Relaxed point defects in GeHg6S8 (P-42m)

Each is one defect in a periodic cell, named by the atoms that it adds and removes. Nearby atoms may have rearranged, and its site needn't be the most stable one. Unless it was free, the lattice is the bulk crystal's, which may come from another functional.

One S vacancy (Ge4Hg24S31, charge +2), loosely relaxed in r2SCAN+rVV10:
59
Lattice="-11.7298 0 0 0 -11.7298 0 -5.8649 -5.8649 10.9518" pbc="T T T"
Ge -5.83 -11.692 0.049
Ge -5.838 -5.856 0.036
Ge -11.664 -5.842 0.049
S -10.309 -10.317 0.945
S -4.415 -10.272 1.004
S -7.263 -7.258 1.027
S -1.378 -7.243 1.021
S -10.25 -4.402 0.988
S -4.434 -4.431 0.994
S -7.241 -1.385 1.037
S -1.405 -1.413 1.024
Hg -8.838 -11.712 2.427
Hg -11.719 -8.857 2.415
Hg -2.956 -11.736 2.463
Hg -5.854 -8.803 2.485
Hg -2.937 -5.86 2.491
Hg -8.799 -5.841 2.482
Hg -11.722 -2.974 2.461
Hg -5.857 -2.949 2.505
S -10.206 -13.227 3.973
S -4.386 -13.196 3.987
S -7.356 -10.287 3.977
S -13.243 -10.188 3.975
S -10.318 -7.336 3.956
S -4.411 -7.313 3.982
S -13.213 -4.371 3.984
S -7.334 -4.395 3.997
Hg -12.077 -12.057 5.074
Hg -8.461 -8.413 5.153
Hg -5.816 -11.692 5.444
Hg -11.721 -5.799 5.444
Hg -2.995 -8.752 5.484
Hg -5.837 -5.82 5.487
Hg -8.79 -2.97 5.49
Hg -2.968 -2.948 5.472
S -7.3 -13.204 6.929
S -13.209 -7.298 6.928
S -13.201 -13.197 6.965
S -4.398 -10.241 6.965
S -7.326 -7.313 7.018
S -10.257 -4.391 6.969
S -4.381 -4.385 6.984
Hg -11.794 -14.734 8.414
Hg -14.75 -11.775 8.405
Hg -5.848 -14.676 8.477
Hg -5.86 -8.821 8.47
Hg -14.682 -5.839 8.486
Hg -8.829 -5.825 8.478
Hg -8.506 -12.168 8.805
Hg -12.149 -8.5 8.799
S -7.27 -16.198 9.948
S -13.166 -10.415 9.918
S -16.177 -7.299 9.95
S -13.136 -16.19 9.98
S -16.169 -13.151 9.979
S -10.392 -13.2 9.954
S -7.25 -10.338 9.97
S -10.31 -7.271 9.978
Ge -5.864 -5.892 10.937

One S vacancy (Ge4Hg24S31, charge -2), loosely relaxed in r2SCAN+rVV10:
59
Lattice="-11.7298 0 0 0 -11.7298 0 -5.8649 -5.8649 10.9518" pbc="T T T"
Ge -11.677 -11.715 0.03
Ge -11.654 -5.832 0.074
S -4.532 -10.358 0.934
S -7.197 -7.219 0.939
S -4.439 -4.412 0.992
S -7.319 -1.375 1.036
S -1.349 -1.422 1.023
S -10.336 -10.293 1.095
S -1.314 -7.261 1.1
S -10.196 -4.502 1.157
Hg -2.958 -11.732 2.392
Hg -5.888 -8.831 2.479
Hg -2.94 -5.854 2.47
Hg -5.906 -2.952 2.474
Hg -8.727 -11.642 2.571
Hg -8.774 -6.071 2.644
Hg -11.649 -2.916 2.562
Hg -11.66 -8.72 2.699
S -4.38 -13.225 3.949
S -13.362 -10.2 3.9
S -4.478 -7.266 3.958
S -13.146 -4.434 4.008
S -7.394 -4.349 4.007
S -10.294 -13.074 4.09
S -7.374 -10.148 4.099
S -10.037 -7.579 4.273
Hg -5.855 -11.745 5.425
Hg -11.749 -11.527 5.519
Hg -2.997 -8.678 5.468
Hg -11.636 -5.96 5.471
Hg -5.975 -5.851 5.53
Hg -2.92 -2.968 5.453
Hg -8.803 -14.588 5.555
Hg -8.909 -9.383 6.196
S -13.246 -13.221 6.95
S -7.334 -13.127 7.005
S -4.409 -10.227 6.957
S -13.191 -7.347 6.966
S -7.38 -7.336 7.006
S -10.216 -4.406 6.984
S -4.442 -4.367 6.959
Hg -11.777 -9.609 7.418
Hg -8.988 -11.255 8.101
Hg -11.726 -14.672 8.418
Hg -14.621 -5.823 8.37
Hg -5.898 -14.589 8.462
Hg -14.65 -11.671 8.47
Hg -5.891 -8.78 8.509
Hg -8.819 -5.954 8.628
S -10.261 -12.922 9.689
S -10.603 -7.346 9.668
S -13.004 -10.213 9.778
S -13.18 -16.132 9.94
S -16.142 -7.228 9.943
S -7.242 -16.191 9.97
S -16.147 -13.115 9.972
S -7.194 -10.341 10.024
Ge -11.693 -11.652 10.843
Ge -11.78 -5.913 10.839

One Hg vacancy (Ge4Hg23S32, charge -2), relaxed in r2SCAN+rVV10:
59
Lattice="-11.7298 0 0 0 -11.7298 0 -5.8649 -5.8649 10.9518" pbc="T T T"
Ge -5.858 -5.871 0.013
Ge -11.728 -0.013 0.012
S -4.49 -10.31 1.041
S -4.448 -4.452 1.022
S -7.285 -1.372 1.042
S -1.417 -1.422 1.022
S -10.352 -10.349 1.053
S -1.363 -7.288 1.051
S -7.246 -7.249 1.058
S -10.304 -4.508 1.057
Hg -2.926 -11.71 2.514
Hg -2.937 -5.889 2.517
Hg -11.701 -2.926 2.511
Hg -5.89 -2.941 2.512
Hg -8.684 -11.602 2.604
Hg -5.981 -8.912 2.61
Hg -11.603 -8.686 2.621
Hg -8.905 -6.004 2.628
S -10.252 -13.178 3.988
S -4.422 -13.176 4.014
S -13.192 -10.248 3.992
S -4.417 -7.338 3.992
S -13.181 -4.41 4.016
S -7.347 -4.407 3.993
S -7.558 -10.035 4.186
S -10.036 -7.568 4.211
Hg -6.002 -11.598 5.347
Hg -11.603 -5.979 5.33
Hg -8.805 -14.654 5.481
Hg -2.936 -14.647 5.474
Hg -2.94 -8.784 5.482
Hg -11.612 -11.593 5.553
Hg -5.986 -5.964 5.571
S -10.056 -10.062 6.77
S -7.527 -7.532 6.761
S -13.176 -13.172 6.939
S -4.411 -4.407 6.945
S -7.337 -13.173 6.961
S -4.419 -10.26 6.956
S -13.174 -7.329 6.957
S -10.259 -4.419 6.96
Hg -8.922 -11.628 8.343
Hg -11.63 -8.906 8.322
Hg -5.984 -8.697 8.334
Hg -8.691 -5.983 8.323
Hg -11.723 -14.673 8.42
Hg -5.899 -14.655 8.432
Hg -14.672 -11.703 8.429
Hg -14.66 -5.886 8.427
S -13.136 -16.192 9.933
S -7.282 -16.235 9.914
S -16.168 -13.159 9.94
S -10.309 -13.12 9.927
S -7.232 -10.368 9.895
S -13.097 -10.318 9.917
S -16.217 -7.293 9.92
S -10.341 -7.257 9.902
Ge -17.579 -11.746 10.945
Ge -11.721 -5.873 10.941

One Ge vacancy (Ge3Hg24S32, charge -4), relaxed in r2SCAN+rVV10:
59
Lattice="-11.7298 0 0 0 -11.7298 0 -5.8649 -5.8649 10.9518" pbc="T T T"
Ge -11.719 -5.884 0.003
Ge -5.832 -0.025 0.008
S -9.801 -9.81 0.854
S -1.935 -1.933 0.87
S -7.286 -7.279 0.987
S -4.462 -4.455 0.989
S -1.36 -7.216 1.147
S -10.357 -4.533 1.132
S -7.199 -1.387 1.125
S -4.51 -10.39 1.16
Hg -2.521 -11.78 2.202
Hg -9.082 -11.637 2.214
Hg -11.618 -9.096 2.217
Hg -11.788 -2.587 2.199
Hg -5.999 -8.839 2.545
Hg -8.828 -5.981 2.578
Hg -2.885 -5.714 2.554
Hg -5.721 -2.88 2.583
S -10.235 -13.207 3.877
S -13.191 -10.23 3.892
S -4.29 -13.142 4.028
S -7.397 -10.31 4.035
S -10.302 -7.403 4.043
S -4.417 -7.308 3.95
S -7.29 -4.425 3.977
S -13.147 -4.307 4.026
Hg -11.73 -11.744 5.413
Hg -5.834 -11.732 5.441
Hg -11.795 -5.905 5.442
Hg -8.808 -8.819 5.488
Hg -2.966 -8.798 5.461
Hg -5.851 -5.886 5.544
Hg -8.802 -2.95 5.461
Hg -2.948 -2.949 5.498
S -7.281 -13.26 6.892
S -4.479 -10.174 6.932
S -13.31 -7.278 6.935
S -10.225 -4.467 6.882
S -13.182 -13.173 6.989
S -10.296 -10.29 6.995
S -7.352 -7.353 7.072
S -4.382 -4.399 7.091
Hg -11.603 -14.702 8.362
Hg -8.744 -11.848 8.371
Hg -14.733 -11.598 8.377
Hg -11.86 -8.725 8.382
Hg -5.991 -14.961 8.689
Hg -8.517 -5.733 8.663
Hg -5.802 -8.441 8.758
Hg -14.993 -5.93 8.798
S -13.035 -16.245 9.833
S -16.222 -13.1 9.829
S -7.224 -10.404 9.834
S -10.35 -7.254 9.832
S -13.13 -10.335 9.936
S -10.307 -13.155 9.955
S -7.832 -15.641 10.057
S -15.676 -7.801 10.124
Ge -11.725 -11.744 10.941

One Ge vacancy (Ge3Hg24S32, charge -3, atomic moments summing to 0.7 μB), relaxed in r2SCAN+rVV10:
59
Lattice="-11.7298 0 0 0 -11.7298 0 -5.8649 -5.8649 10.9518" pbc="T T T"
Ge -5.839 -11.712 0.002
Ge -11.722 -5.879 0
S -10.389 -10.332 0.668
S -1.965 -1.948 0.913
S -7.277 -7.322 1.032
S -4.472 -4.525 1.006
S -4.426 -10.367 1.079
S -1.376 -7.257 1.086
S -7.188 -1.353 1.13
S -10.401 -4.517 1.157
Hg -2.386 -11.744 2.242
Hg -8.948 -11.506 2.245
Hg -11.761 -2.453 2.207
Hg -11.382 -8.816 2.297
Hg -5.826 -8.841 2.53
Hg -8.757 -5.846 2.531
Hg -5.692 -2.878 2.546
Hg -2.811 -5.718 2.562
S -10.213 -13.167 3.892
S -13.125 -10.159 3.879
S -4.253 -13.157 4.003
S -7.39 -10.309 3.972
S -10.2 -7.379 4.04
S -4.367 -7.305 3.979
S -7.256 -4.397 4.006
S -13.068 -4.306 4.034
Hg -11.788 -11.762 5.391
Hg -5.782 -11.781 5.413
Hg -8.89 -2.999 5.409
Hg -2.956 -8.889 5.488
Hg -11.849 -5.991 5.457
Hg -2.976 -3.043 5.475
Hg -8.744 -8.864 5.552
Hg -5.803 -5.892 5.554
S -7.396 -13.224 6.885
S -4.556 -10.175 6.942
S -13.227 -13.179 6.961
S -10.347 -10.266 6.967
S -13.35 -7.299 6.963
S -10.221 -4.491 6.954
S -7.373 -7.318 7.053
S -4.464 -4.333 7.111
Hg -11.756 -14.724 8.369
Hg -8.806 -11.697 8.415
Hg -14.772 -11.596 8.362
Hg -11.89 -8.725 8.427
Hg -6.247 -14.665 8.616
Hg -15.134 -5.903 8.74
Hg -8.623 -5.613 8.661
Hg -5.831 -8.288 8.753
S -7.187 -10.376 9.82
S -10.365 -7.219 9.826
S -13.124 -16.229 9.892
S -10.318 -13.187 9.897
S -16.219 -13.126 9.865
S -13.133 -10.387 9.941
S -15.643 -7.822 10.083
S -7.168 -16.218 10.259
Ge -11.728 -11.808 10.935

One interstitial S atom (Ge4Hg24S33, charge -2), loosely relaxed in r2SCAN+rVV10:
61
Lattice="-11.7298 0 0 0 -11.7298 0 -5.8649 -5.8649 10.9518" pbc="T T T"
Ge -5.902 -11.716 0.043
Ge -11.566 -0.233 0.19
S -4.357 -10.307 0.881
S -1.438 -7.333 0.862
S -7.389 -7.119 0.927
S -10.439 -4.555 0.913
S -1.407 -1.64 0.944
S -4.657 -4.263 1.111
S -7.27 -1.3 1.176
S -10.195 -10.642 1.378
Hg -5.7 -8.598 2.123
Hg -2.982 -5.815 2.134
Hg -2.825 -11.841 2.349
Hg -11.644 -8.802 2.284
Hg -8.887 -5.863 2.535
Hg -11.852 -3.197 2.532
Hg -5.95 -2.762 2.847
Hg -8.558 -11.732 3.089
S -13.175 -10.258 3.867
S -7.151 -9.666 3.885
S -4.344 -7.23 3.854
S -4.332 -12.965 4.016
S -10.466 -7.247 3.968
S -13.463 -4.481 3.978
S -10.458 -13.538 4.054
S -7.454 -4.415 4.075
Hg -2.879 -8.729 5.211
S -7.629 -12.666 5.286
Hg -11.711 -11.78 5.305
Hg -14.6 -14.418 5.408
Hg -8.822 -8.603 5.377
Hg -5.896 -5.976 5.407
Hg -12.034 -5.879 5.488
Hg -5.788 -11.225 5.734
Hg -9.005 -3.209 5.765
S -10.265 -10.189 6.795
S -4.291 -4.417 6.824
S -13.13 -13.177 7.014
S -4.233 -10.002 7.044
S -13.361 -7.4 7.019
S -7.429 -7.181 7.046
S -10.528 -4.675 7.161
Hg -8.552 -11.774 7.781
Hg -5.869 -14.646 7.912
S -8.21 -14.192 8.235
Hg -14.577 -11.709 8.436
Hg -11.662 -8.783 8.369
Hg -5.926 -8.579 8.478
Hg -14.705 -5.792 8.548
Hg -11.571 -14.592 8.634
Hg -8.716 -5.632 8.808
S -7.286 -10.443 9.634
S -16.243 -13.196 9.703
S -10.474 -12.711 9.842
S -13.291 -10.067 9.913
S -13.163 -16.136 10.014
S -16.012 -7.426 10.042
S -10.372 -7.258 9.964
S -6.871 -16.311 10.094
Ge -5.901 -11.808 10.732
Ge -11.911 -11.481 10.936

One interstitial S atom (Ge4Hg24S33, charge -1, atomic moments summing to 0.7 μB), loosely relaxed in r2SCAN+rVV10:
61
Lattice="-11.7298 0 0 0 -11.7298 0 -5.8649 -5.8649 10.9518" pbc="T T T"
Ge -5.909 -11.734 0.038
Ge -11.643 -0.165 0.119
S -4.393 -10.327 0.909
S -1.428 -7.296 0.889
S -10.391 -4.486 0.938
S -1.463 -1.565 0.922
S -7.372 -7.161 0.951
S -4.573 -4.334 1.068
S -7.307 -1.328 1.144
S -10.259 -10.55 1.241
Hg -5.752 -8.662 2.178
Hg -11.672 -8.784 2.327
Hg -2.973 -5.852 2.279
Hg -2.869 -11.8 2.401
Hg -8.862 -5.82 2.504
Hg -11.878 -3.095 2.46
Hg -5.924 -2.828 2.681
Hg -8.674 -11.751 2.968
S -13.187 -10.244 3.885
S -7.232 -9.829 3.869
S -10.381 -7.272 3.947
S -4.407 -7.276 3.888
S -10.454 -13.421 3.96
S -4.371 -13.057 4.006
S -13.358 -4.466 3.969
S -7.422 -4.385 4.035
Hg -2.875 -8.705 5.258
Hg -2.899 -14.523 5.405
S -7.778 -12.482 5.45
Hg -11.741 -11.744 5.372
Hg -8.841 -8.649 5.428
Hg -5.912 -5.909 5.425
Hg -11.937 -5.929 5.462
Hg -5.669 -11.345 5.633
Hg -8.993 -3.122 5.628
S -10.296 -10.195 6.869
S -4.308 -4.437 6.855
S -13.152 -13.211 6.978
S -4.217 -10.049 7.033
S -13.312 -7.384 7.001
S -7.422 -7.219 7.013
S -10.489 -4.591 7.051
S -8.07 -14.132 8.016
Hg -8.592 -11.681 8.051
Hg -5.681 -14.641 8.224
Hg -14.543 -11.703 8.427
Hg -11.713 -8.802 8.412
Hg -5.889 -8.616 8.43
Hg -14.686 -5.833 8.515
Hg -11.642 -14.627 8.605
Hg -8.786 -5.661 8.67
S -7.251 -10.366 9.753
S -16.151 -13.15 9.851
S -10.433 -12.845 9.873
S -10.379 -7.257 9.946
S -7.017 -16.272 10.04
S -13.17 -16.163 9.993
S -13.25 -10.143 9.958
S -16.076 -7.376 10.009
Ge -5.872 -11.764 10.819
Ge -11.847 -11.569 10.947

One interstitial Hg atom (Ge4Hg25S32, charge +2), loosely relaxed in r2SCAN+rVV10:
61
Lattice="-11.7298 0 0 0 -11.7298 0 -5.8649 -5.8649 10.9518" pbc="T T T"
Ge -5.874 -11.718 0.003
Ge -11.695 -5.896 0.009
Ge -5.865 -5.898 0.004
S -4.471 -10.288 0.969
S -1.382 -7.31 0.979
S -10.278 -4.483 0.977
S -4.459 -4.477 0.984
S -7.307 -1.389 0.97
S -1.38 -1.397 0.983
S -10.384 -10.392 1.301
S -7.202 -7.209 1.301
Hg -2.943 -11.756 2.427
Hg -2.9 -5.844 2.447
Hg -11.738 -2.958 2.441
Hg -5.842 -2.921 2.424
Hg -8.647 -11.866 2.679
Hg -5.719 -8.937 2.671
Hg -11.886 -8.672 2.695
Hg -8.921 -5.709 2.698
S -4.422 -13.174 3.941
S -10.288 -13.247 3.99
S -13.273 -10.296 4.003
S -4.341 -7.3 3.99
S -13.188 -4.397 3.961
S -7.297 -4.321 4.003
S -7.347 -10.237 4.085
S -10.247 -7.346 4.074
Hg -11.696 -11.687 5.42
Hg -5.905 -5.899 5.42
Hg -2.953 -2.911 5.37
Hg -8.804 -14.642 5.48
Hg -5.836 -11.758 5.507
Hg -2.954 -8.789 5.481
Hg -11.77 -5.826 5.495
Hg -8.808 -8.785 5.592
S -13.209 -13.205 6.88
S -4.384 -4.388 6.878
S -7.39 -13.157 6.969
S -10.282 -10.282 7.01
S -4.438 -10.203 6.97
S -13.157 -7.393 6.956
S -7.314 -7.308 7.01
S -10.2 -4.438 6.956
Hg -6.041 -14.825 8.249
Hg -11.568 -14.515 8.248
Hg -14.501 -11.551 8.255
Hg -14.803 -6.023 8.256
Hg -8.808 -11.691 8.517
Hg -11.713 -8.806 8.508
Hg -5.902 -8.78 8.514
Hg -8.787 -5.876 8.513
S -13.055 -16.265 9.642
S -16.261 -13.064 9.631
S -7.245 -16.163 9.992
S -10.328 -13.182 9.984
S -13.152 -10.351 9.992
S -7.249 -10.342 9.991
S -16.139 -7.266 9.985
S -10.322 -7.271 9.986
Ge -17.559 -17.587 10.947
Hg -14.666 -14.657 10.917

One interstitial Ge atom (Ge5Hg24S32, charge +4), loosely relaxed in r2SCAN+rVV10:
61
Lattice="-11.7298 0 0 0 -11.7298 0 -5.8649 -5.8649 10.9518" pbc="T T T"
Ge -11.699 -5.879 0.014
Ge -0.075 -0.006 0.005
S -4.429 -10.244 0.882
S -7.274 -7.326 0.937
S -10.295 -4.407 0.935
S -1.42 -1.491 0.907
S -1.412 -7.281 1.002
S -4.433 -4.46 0.979
S -10.26 -10.572 1.229
S -7.33 -1.151 1.237
Hg -2.937 -11.738 2.303
Hg -8.764 -5.85 2.314
Hg -5.805 -8.758 2.394
Hg -11.772 -3.013 2.395
Hg -2.923 -5.864 2.492
Hg -11.883 -8.401 2.829
Hg -5.707 -3.359 2.789
Hg -8.821 -11.715 3.675
S -4.475 -13.141 3.796
S -13.147 -10.321 3.809
S -10.089 -7.254 4.028
S -4.41 -7.327 3.984
S -13.218 -4.369 3.997
S -7.502 -4.445 4.05
S -10.431 -13.389 4.163
S -7.187 -10.066 4.156
Hg -2.979 -14.519 5.299
Hg -2.919 -8.889 5.268
Hg -5.986 -5.958 5.429
Hg -11.622 -5.741 5.387
Hg -5.794 -11.826 5.511
Hg -11.833 -11.626 5.528
Hg -8.816 -14.74 5.683
Hg -8.784 -8.661 5.67
S -13.024 -7.517 6.779
S -4.563 -4.208 6.807
S -13.373 -13.111 6.925
S -4.228 -10.337 6.899
S -7.317 -13.202 6.999
S -10.253 -10.259 6.969
S -10.327 -4.449 7.147
S -7.275 -7.277 7.167
Hg -14.653 -5.859 7.252
Hg -11.576 -14.24 8.122
Hg -6.021 -9.222 8.124
Hg -8.796 -11.716 8.472
Hg -11.692 -8.843 8.534
Hg -5.897 -14.616 8.58
Hg -14.682 -11.699 8.642
Hg -8.816 -5.854 8.639
S -13.185 -16.453 9.719
S -16.129 -7.015 9.716
S -16.152 -13.195 10.04
S -10.291 -13.167 9.963
S -13.127 -10.285 10.017
S -7.26 -10.327 9.969
S -7.296 -16.115 10.071
S -10.294 -7.369 10.068
Ge -11.723 -11.75 10.943
Ge -14.661 -5.865 10.947
Ge -11.645 -5.878 10.951

One interstitial Ge atom (Ge5Hg24S32, charge +2), relaxed in r2SCAN+rVV10:
61
Lattice="-11.7298 0 0 0 -11.7298 0 -5.8649 -5.8649 10.9518" pbc="T T T"
Ge -5.951 -11.643 0.038
Ge -11.594 -6 0.046
Ge -8.775 -8.818 0.551
S -4.28 -4.322 0.946
S -1.541 -1.582 0.945
S -4.502 -10.263 0.999
S -1.34 -7.353 1.002
S -10.242 -4.523 1.001
S -7.329 -1.364 0.999
S -10.536 -10.552 1.241
S -7.041 -7.057 1.24
Hg -2.943 -11.761 2.404
Hg -2.898 -5.859 2.438
Hg -11.736 -2.966 2.437
Hg -5.826 -2.916 2.407
Hg -8.725 -11.82 2.677
Hg -5.773 -8.868 2.679
Hg -11.841 -8.739 2.703
Hg -8.853 -5.749 2.702
S -4.402 -13.187 3.948
S -10.274 -13.297 4.005
S -13.266 -10.332 4.008
S -4.296 -7.319 4.006
S -13.16 -4.433 3.963
S -7.262 -4.323 4.006
S -7.332 -10.261 4.09
S -10.219 -7.371 4.066
Hg -2.917 -2.935 5.335
Hg -11.684 -11.731 5.426
Hg -5.86 -5.902 5.421
Hg -8.76 -14.66 5.521
Hg -5.81 -11.782 5.513
Hg -14.658 -8.832 5.519
Hg -11.734 -5.853 5.5
Hg -8.783 -8.808 5.609
S -13.201 -13.231 6.887
S -4.36 -4.385 6.883
S -7.291 -13.23 7.008
S -10.274 -10.292 7.013
S -4.362 -10.298 7.006
S -13.21 -7.322 6.976
S -7.295 -7.317 7.01
S -10.27 -4.378 6.978
Hg -5.949 -14.879 8.371
Hg -11.629 -14.489 8.376
Hg -8.765 -11.736 8.444
Hg -14.446 -11.642 8.366
Hg -11.749 -8.779 8.439
Hg -5.861 -8.832 8.446
Hg -14.849 -5.978 8.356
Hg -8.813 -5.847 8.432
S -13.264 -16.065 9.859
S -16.017 -13.305 9.874
S -7.104 -10.493 9.917
S -10.444 -7.147 9.911
S -7.293 -16.239 9.998
S -10.248 -13.145 9.996
S -13.087 -10.301 9.999
S -16.176 -7.346 9.995
Ge -11.558 -11.618 10.946
Ge -5.973 -6.035 10.945

S in place of one Hg atom (Ge4Hg23S33, charge +4), loosely relaxed in r2SCAN+rVV10:
60
Lattice="-11.7298 0 0 0 -11.7298 0 -5.8649 -5.8649 10.9518" pbc="T T T"
Ge -5.919 -11.748 0.043
Ge -11.733 -5.915 0.042
S -10.305 -10.317 0.875
S -7.285 -7.307 0.874
S -4.448 -4.459 1.033
S -1.423 -1.418 1
S -4.548 -10.349 1.118
S -1.432 -7.289 1.051
S -10.363 -4.507 1.103
S -7.308 -1.426 1.061
Hg -9.036 -11.906 2.335
Hg -11.964 -9.091 2.259
Hg -8.585 -5.755 2.31
Hg -5.878 -8.692 2.439
Hg -2.949 -11.797 2.485
Hg -2.965 -5.881 2.508
Hg -5.872 -2.972 2.493
Hg -11.792 -2.93 2.503
S -10.311 -13.198 4.01
S -4.462 -13.191 3.986
S -13.255 -10.261 3.999
S -4.453 -7.361 4.004
S -13.257 -4.389 3.99
S -7.397 -4.402 4.017
S -7.614 -10.064 4.279
S -9.95 -7.707 4.278
Hg -5.622 -5.575 5.289
Hg -8.766 -14.551 5.43
Hg -11.791 -11.712 5.433
S -8.724 -8.762 5.406
Hg -14.614 -8.686 5.425
Hg -14.634 -14.534 5.474
Hg -5.729 -11.832 5.675
Hg -11.998 -5.604 5.741
S -7.616 -7.699 6.642
S -10.02 -10.119 6.72
S -4.292 -10.228 6.918
S -10.221 -4.33 6.909
S -7.352 -13.2 6.988
S -13.157 -13.143 6.988
S -13.166 -7.386 7
S -4.329 -4.363 6.993
Hg -5.838 -14.648 8.447
Hg -11.555 -8.765 8.392
Hg -11.738 -14.646 8.477
Hg -14.65 -11.723 8.522
Hg -8.72 -11.668 8.462
Hg -14.653 -5.889 8.477
Hg -5.681 -9.092 8.593
Hg -9.099 -5.641 8.651
S -13.006 -10.294 9.831
S -13.129 -16.202 9.923
S -7.255 -16.223 9.863
S -10.26 -13.106 9.875
S -16.207 -7.317 9.887
S -16.182 -13.141 9.953
S -7.292 -10.304 10.046
S -10.299 -7.301 10.053
Ge -11.668 -11.723 10.901
Ge -5.887 -5.922 10.882

S in place of one Hg atom (Ge4Hg23S33, charge +2), loosely relaxed in r2SCAN+rVV10:
60
Lattice="-11.7298 0 0 0 -11.7298 0 -5.8649 -5.8649 10.9518" pbc="T T T"
Ge -11.682 -5.913 0.031
S -10.334 -10.308 0.922
S -7.265 -7.286 0.92
S -4.434 -10.363 1.036
S -4.46 -4.443 0.994
S -7.25 -1.405 1.048
S -1.408 -1.427 0.98
S -1.396 -7.255 1.091
S -10.317 -4.502 1.103
Hg -8.98 -11.897 2.329
Hg -11.992 -9.068 2.344
Hg -5.627 -8.61 2.311
Hg -8.546 -5.71 2.382
Hg -2.909 -11.829 2.507
Hg -2.969 -5.825 2.515
Hg -5.846 -2.972 2.512
Hg -11.726 -2.9 2.493
S -7.432 -10.133 3.887
S -9.82 -7.785 3.928
S -10.327 -13.139 4.022
S -4.495 -13.127 4.002
S -4.443 -7.259 4.028
S -13.217 -4.356 3.986
S -13.222 -10.334 4.062
S -7.304 -4.391 4.069
S -8.647 -8.935 5.017
Hg -8.839 -14.611 5.397
Hg -2.995 -14.583 5.424
Hg -2.98 -8.781 5.381
Hg -5.837 -11.755 5.688
Hg -11.718 -11.692 5.681
Hg -5.893 -5.843 5.674
Hg -12.034 -5.553 5.827
S -7.353 -7.403 6.946
S -13.231 -13.238 6.987
S -7.41 -13.206 6.977
S -10.205 -10.208 6.964
S -4.37 -10.203 6.981
S -13.263 -7.371 6.965
S -10.213 -4.349 6.983
S -4.363 -4.336 6.989
Hg -11.685 -8.77 8.404
Hg -8.835 -5.984 8.397
Hg -11.715 -14.623 8.5
Hg -5.912 -14.645 8.463
Hg -14.67 -11.726 8.462
Hg -8.801 -11.653 8.477
Hg -5.908 -8.804 8.477
Hg -14.707 -5.856 8.482
S -13.144 -16.18 9.942
S -7.306 -16.244 9.872
S -13.116 -10.295 9.896
S -16.166 -13.173 9.95
S -10.269 -13.132 9.961
S -7.227 -10.355 10.006
S -16.175 -7.32 9.956
S -10.339 -7.282 9.977
Ge -11.743 -17.581 10.945
Ge -11.709 -11.708 10.885
Ge -5.878 -5.893 10.879

S in place of one Hg atom (Ge4Hg23S33, charge +3, atomic moments summing to 0.7 μB), loosely relaxed in r2SCAN+rVV10:
60
Lattice="-11.7298 0 0 0 -11.7298 0 -5.8649 -5.8649 10.9518" pbc="T T T"
Ge -5.923 -11.729 0.043
Ge -11.688 -5.917 0.038
S -10.304 -10.331 0.873
S -7.309 -7.315 0.945
S -4.453 -4.467 0.999
S -1.414 -1.423 0.995
S -4.499 -10.334 1.053
S -1.374 -7.279 1.087
S -10.293 -4.511 1.073
S -7.318 -1.379 1.093
Hg -11.937 -9.105 2.307
Hg -9.019 -11.843 2.423
Hg -5.834 -8.713 2.435
Hg -2.929 -11.766 2.476
Hg -8.65 -5.825 2.458
Hg -2.925 -5.832 2.487
Hg -11.7 -2.925 2.454
Hg -5.832 -2.947 2.451
S -10.342 -13.166 4.039
S -4.47 -13.147 3.974
S -13.209 -10.311 4.032
S -4.371 -7.34 3.958
S -13.201 -4.359 3.971
S -7.356 -4.332 3.993
S -7.45 -10.018 4.112
S -9.834 -7.603 4.152
S -8.602 -8.696 5.3
Hg -5.771 -5.751 5.315
Hg -2.989 -14.609 5.416
Hg -8.733 -14.505 5.414
Hg -14.595 -8.705 5.408
Hg -5.815 -11.761 5.606
Hg -11.77 -11.711 5.617
Hg -12.007 -5.606 5.758
S -7.45 -7.577 6.54
S -4.301 -10.232 6.901
S -4.39 -4.417 6.933
S -10.213 -4.311 6.898
S -13.252 -13.225 6.982
S -7.361 -13.152 7.01
S -10.228 -10.292 7.005
S -13.17 -7.385 7.011
Hg -5.817 -14.628 8.387
Hg -14.675 -5.87 8.445
Hg -11.75 -14.631 8.467
Hg -14.653 -11.715 8.5
Hg -8.824 -11.712 8.544
Hg -5.775 -9.068 8.511
Hg -11.635 -8.829 8.469
Hg -9.104 -5.637 8.654
S -7.236 -16.221 9.834
S -16.237 -7.327 9.836
S -13.148 -16.202 9.918
S -16.164 -13.167 9.946
S -13.102 -10.313 9.944
S -10.301 -13.178 9.98
S -7.274 -10.348 10.038
S -10.338 -7.293 10.038
Ge -11.723 -11.754 10.949
Ge -5.885 -5.927 10.867
